Relaxed crystal structures

Mn2Fe5 (P-1), relaxed in r2SCAN:
{"group": "P-1", "cell": {"a": 4.758, "b": 6.108, "c": 6.366, "alpha": 89.97, "beta": 97.79, "gamma": 108.83}, "sites": [["Mn", "2i", 0.0047, 0.2529, 0.0025], ["Mn", "2i", 0.2876, 0.3182, 0.418], ["Fe", "2i", 0.1563, 0.5385, 0.7091], ["Fe", "2i", 0.1512, 0.0394, 0.7113], ["Fe", "2i", 0.2734, 0.8226, 0.425], ["Fe", "2i", 0.4427, 0.1034, 0.1412], ["Fe", "2i", 0.4465, 0.6202, 0.1423]]}

Mn2Fe7 (P-3m1), relaxed in r2SCAN:
{"group": "P-3m1", "cell": {"a": 4.139, "c": 7.588}, "sites": [["Mn", "2d", "1/3", "2/3", 0.2283], ["Fe", "1a", 0, 0, 0], ["Fe", "2c", 0, 0, 0.3386], ["Fe", "2d", "1/3", "2/3", 0.5652], ["Fe", "2d", "1/3", "2/3", 0.8929]]}
